Relaxed surfaces of InAs3La3 (P4/nmm)

Miller indices refer to the conventional cell with roughly a = 4.3 Å, c = 22.2 Å. A slab's termination, or an adsorbate's site, needn't be the most stable one. Unless it was free, the lattice is the bulk crystal's, which may come from another functional.

A (001) slab (6 As, 2 In and 6 La atoms), relaxed in RPBE with the first 6 atoms held:
14
Lattice="4.4151 0 0 0 4.4151 0 0 0 34.6386" pbc="T T F"
In 1.104 1.104 5.887
In 3.311 3.311 7.281
La 1.104 1.104 10.061
As 3.311 3.311 10.095
As 1.104 1.104 13.115
La 3.311 3.311 13.179
La 1.104 1.104 16.271
As 3.311 3.311 16.266
As 1.104 1.104 19.383
La 3.311 3.311 19.393
La 1.104 1.104 22.517
As 3.311 3.311 22.511
La 3.311 3.311 25.539
As 1.104 1.104 25.616

A (001) slab with H added as an adsorbate (12 As, 1 H, 4 In and 12 La atoms), relaxed in RPBE with the first 16 atoms held:
29
Lattice="4.4151 4.4151 0 -4.4151 4.4151 0 0 0 34.6386" pbc="T T F"
As 1.104 1.104 6.537
As 1.104 5.519 6.537
La -1.104 3.311 6.616
La 3.311 3.311 6.616
La 1.104 1.104 9.636
As -1.104 3.311 9.645
As 3.311 3.311 9.645
La 1.104 5.519 9.636
As 1.104 1.104 12.765
La -1.104 3.311 12.77
La 3.311 3.311 12.77
As 1.104 5.519 12.765
La 1.104 1.104 15.878
As -1.104 3.311 15.883
As 3.311 3.311 15.883
La 1.104 5.519 15.878
As 1.104 1.104 19.023
La -1.104 3.311 18.971
La 3.311 3.311 18.971
As 1.104 5.519 19.035
As -1.104 3.311 22.031
As 3.311 3.311 22.031
La 1.104 1.104 22.124
La 1.104 5.519 22.067
In -1.104 3.311 24.835
In 3.311 3.311 24.835
In 1.104 1.104 25.635
In 1.104 5.519 25.988
H 1.104 1.104 27.408

A (001) slab (12 As, 4 In and 12 La atoms), relaxed in RPBE with the first 16 atoms held:
28
Lattice="4.4151 4.4151 0 -4.4151 4.4151 0 0 0 34.6386" pbc="T T F"
As 1.104 1.104 6.537
As 1.104 5.519 6.537
La -1.104 3.311 6.616
La 3.311 3.311 6.616
La 1.104 1.104 9.636
As -1.104 3.311 9.645
As 3.311 3.311 9.645
La 1.104 5.519 9.636
As 1.104 1.104 12.765
La -1.104 3.311 12.77
La 3.311 3.311 12.77
As 1.104 5.519 12.765
La 1.104 1.104 15.878
As -1.104 3.311 15.883
As 3.311 3.311 15.883
La 1.104 5.519 15.878
As 1.104 1.104 19.036
La -1.104 3.311 18.973
La 3.311 3.311 18.973
As 1.104 5.519 19.032
As -1.104 3.311 22.036
As 3.311 3.311 22.036
La 1.104 1.104 22.094
La 1.104 5.519 22.096
In -1.104 3.311 24.884
In 3.311 3.311 24.884
In 1.104 1.104 25.91
In 1.104 5.519 25.923

A (001) slab with CO added as an adsorbate (12 As, 1 C, 4 In, 12 La and 1 O atoms), relaxed in RPBE with the first 12 atoms held:
30
Lattice="4.4151 4.4151 0 -4.4151 4.4151 0 0 0 34.6386" pbc="T T F"
In 1.104 1.104 5.887
In 1.104 5.519 5.887
In -1.104 3.311 7.281
In 3.311 3.311 7.281
La 1.104 1.104 10.061
As -1.104 3.311 10.095
As 3.311 3.311 10.095
La 1.104 5.519 10.061
As 1.104 1.104 13.115
As 1.104 5.519 13.115
La -1.104 3.311 13.179
La 3.311 3.311 13.179
La 1.103 1.103 16.274
As -1.104 3.31 16.267
As 3.311 3.311 16.261
La 1.103 5.518 16.274
La -1.104 3.309 19.393
As -3.311 5.517 19.382
As 1.102 5.517 19.382
La -1.104 7.725 19.398
As -1.105 3.308 22.523
La -3.317 5.51 22.519
La 1.108 5.51 22.519
As -1.105 7.722 22.496
La -1.105 3.31 25.541
As 1.1 1.102 25.627
La 3.31 3.31 25.589
As 1.105 5.517 25.627
C 3.3 4.487 28.173
O 3.295 5.059 29.167
